Relaxed point defects in Sc4HfN3 (P63/mmc)

Each is one defect in a periodic cell, named by the atoms that it adds and removes. Nearby atoms may have rearranged, and its site needn't be the most stable one. Unless it was free, the lattice is the bulk crystal's, which may come from another functional.

O in place of one N atom (Hf14N41OSc56, net moment 0.4 μB), relaxed in r2SCAN:
112
Lattice="-7.9441 -2.7519 0 6.3553 -5.5038 0 0 0 26.3947" pbc="T T T"
N -3.17 -5.515 0
N -0.006 -5.517 0
N 3.192 -5.503 0
N -4.78 -2.753 0
N -1.583 -2.739 0
N 1.581 -2.74 0
O 0 0 0
Sc -1.589 -6.389 1.299
Sc 1.584 -6.421 1.277
Sc -6.327 -3.685 1.299
Sc -3.178 -3.669 1.276
Sc 0.002 -3.666 1.277
Sc 3.18 -3.673 1.277
Sc -1.617 -0.934 1.299
N -0.008 -7.344 2.611
N -4.774 -4.581 2.618
N -1.59 -4.596 2.618
N 1.589 -4.587 2.628
N 4.775 -4.591 2.611
N -3.169 -1.831 2.618
N -0.001 -1.825 2.611
Sc -3.184 -5.502 3.84
Sc 0.004 -5.504 3.84
Sc 3.176 -5.5 3.84
Sc -1.587 -2.759 3.84
Sc 1.586 -2.756 3.84
Sc -4.762 -2.747 3.84
Sc 0 0 3.83
Hf -1.589 -6.422 6.59
Hf 1.589 -6.422 6.589
Hf -6.356 -3.668 6.59
Hf -3.178 -3.669 6.588
Hf -0.001 -3.669 6.589
Hf 3.178 -3.669 6.589
Hf -1.588 -0.917 6.59
Sc -3.177 -5.504 9.366
Sc 0 -5.504 9.366
Sc 3.178 -5.504 9.366
Sc -4.767 -2.752 9.366
Sc -1.589 -2.751 9.366
Sc 1.589 -2.751 9.366
Sc 0 0 9.365
N 0 -7.338 10.563
N -4.766 -4.587 10.562
N -1.589 -4.586 10.562
N 1.589 -4.587 10.562
N 4.766 -4.586 10.563
N -3.178 -1.835 10.562
N 0 -1.835 10.563
Sc -1.589 -6.421 11.923
Sc 1.589 -6.421 11.923
Sc -6.355 -3.669 11.923
Sc -3.178 -3.669 11.923
Sc 0 -3.669 11.923
Sc 3.178 -3.669 11.923
Sc -1.589 -0.917 11.923
N -3.178 -5.504 13.197
N 0 -5.504 13.197
N 3.178 -5.504 13.197
N -4.766 -2.752 13.197
N -1.589 -2.752 13.197
N 1.589 -2.752 13.197
N 0 0 13.197
Sc 0 -7.339 14.471
Sc -4.767 -4.586 14.471
Sc -1.589 -4.587 14.471
Sc 1.589 -4.587 14.471
Sc 4.767 -4.587 14.471
Sc -3.178 -1.835 14.471
Sc 0 -1.835 14.471
N -1.589 -6.421 15.832
N 1.589 -6.421 15.832
N -6.355 -3.669 15.832
N -3.178 -3.669 15.833
N 0 -3.67 15.832
N 3.177 -3.669 15.832
N -1.589 -0.917 15.832
Sc -3.178 -5.504 17.029
Sc 0 -5.505 17.029
Sc 3.178 -5.503 17.029
Sc -4.767 -2.752 17.029
Sc -1.588 -2.752 17.029
Sc 1.588 -2.751 17.029
Sc 0 0 17.03
Hf -0.001 -7.338 19.804
Hf -4.767 -4.587 19.805
Hf -1.588 -4.587 19.805
Hf 1.589 -4.587 19.807
Hf 4.767 -4.587 19.804
Hf -3.178 -1.834 19.805
Hf 0 -1.834 19.804
Sc -3.175 -5.5 22.555
Sc -0.002 -5.497 22.555
Sc 3.173 -5.509 22.555
Sc -4.765 -2.756 22.555
Sc -1.593 -2.752 22.555
Sc 1.595 -2.754 22.555
Sc 0 0 22.564
N -1.588 -6.431 23.783
N 1.58 -6.424 23.777
N -6.364 -3.665 23.783
N -3.178 -3.669 23.767
N 0.001 -3.66 23.777
N 3.185 -3.675 23.777
N -1.581 -0.912 23.783
Sc 0.028 -7.322 25.096
Sc -4.768 -4.583 25.118
Sc -1.591 -4.59 25.118
Sc 1.589 -4.587 25.118
Sc 4.738 -4.57 25.096
Sc 0 -1.867 25.096
Sc -3.173 -1.835 25.118
